Relaxed structures from a DFT study of an adatom of Zr on free-standing monolayer 2H-WS2

They can include metastable forms and reference structures, such as a clean host or a free molecule. Learned potentials proposed many of the starting structures, and made any amorphous part.

A slab (S72W36Zr, charge -1, net moment 5 μB), relaxed in rev-vdW-DF2:
109
Lattice="19.0394 0 0 -9.5197 16.4886 0 0 0 19" pbc="T T F"
S -0.001 1.825 7.102
S 3.171 1.828 7.099
S 6.346 1.831 7.094
S 9.522 1.831 7.094
S 12.696 1.827 7.1
S 15.868 1.825 7.103
S -1.586 4.574 7.1
S 1.586 4.579 7.095
S 4.759 4.58 7.094
S 7.934 4.581 7.094
S 11.108 4.58 7.095
S 14.281 4.579 7.096
S -3.173 7.328 7.096
S 0 7.328 7.096
S 3.174 7.329 7.095
S 6.35 7.332 7.099
S 9.518 7.332 7.099
S 12.693 7.329 7.096
S -4.765 10.079 7.1
S -1.586 10.077 7.096
S 1.592 10.08 7.1
S 4.765 10.081 7.102
S 7.933 10.076 7.103
S 11.101 10.081 7.102
S -6.353 12.827 7.102
S -3.174 12.824 7.096
S 0.002 12.824 7.096
S 3.18 12.827 7.103
S 6.364 12.834 7.141
S 9.503 12.834 7.141
S -7.933 15.572 7.103
S -4.765 15.573 7.099
S -1.586 15.572 7.094
S 1.592 15.573 7.099
S 4.761 15.572 7.104
S 7.934 15.553 7.142
W 0.012 0.002 8.687
W 3.173 0 8.678
W 6.348 0 8.67
W 9.519 0 8.67
W 12.694 -0.001 8.679
W 15.856 0.002 8.688
W 4.761 2.749 8.67
W 7.933 2.748 8.668
W 11.107 2.749 8.67
W 17.453 2.743 8.68
W 1.587 2.751 8.674
W 14.281 2.75 8.674
W -3.173 5.497 8.672
W 0 5.497 8.672
W 3.173 5.496 8.67
W 6.346 5.495 8.67
W 9.521 5.495 8.67
W 12.694 5.496 8.67
W -4.759 8.244 8.672
W -1.586 8.244 8.671
W 1.587 8.244 8.672
W 4.758 8.243 8.674
W 7.934 8.244 8.678
W 11.109 8.243 8.674
W -3.173 10.992 8.672
W 0 10.992 8.672
W 3.178 10.995 8.68
W 6.35 10.981 8.687
W 9.516 10.982 8.687
W 12.689 10.995 8.68
W -7.926 13.749 8.687
W -4.758 13.739 8.674
W -1.587 13.74 8.67
W 1.585 13.74 8.674
W 4.753 13.749 8.688
W 7.933 13.74 8.723
S 3.177 1.835 10.249
S 6.347 1.832 10.244
S 9.519 1.832 10.244
S 12.691 1.835 10.25
S -1.586 4.581 10.248
S 1.587 4.583 10.248
S 4.76 4.58 10.245
S 7.933 4.579 10.244
S 11.107 4.58 10.246
S 14.28 4.583 10.249
S -3.172 7.329 10.247
S 0 7.329 10.247
S 3.171 7.326 10.248
S 6.346 7.324 10.249
S 9.521 7.324 10.249
S 12.696 7.326 10.248
S -4.759 10.076 10.248
S -1.586 10.076 10.247
S 1.586 10.076 10.248
S -3.17 12.823 10.248
S -0.003 12.823 10.248
S -4.756 15.574 10.249
S -1.587 15.572 10.245
S 0.007 1.843 10.26
S 15.861 1.843 10.261
S 4.754 10.065 10.26
S 7.934 10.069 10.273
S 11.112 10.065 10.26
S -6.334 12.825 10.26
S 3.161 12.825 10.261
S -7.926 15.576 10.273
S 1.583 15.574 10.25
S 4.755 15.576 10.273
S 6.279 12.784 10.36
S 9.587 12.786 10.358
S 7.934 15.651 10.36
Zr 7.932 13.741 11.906
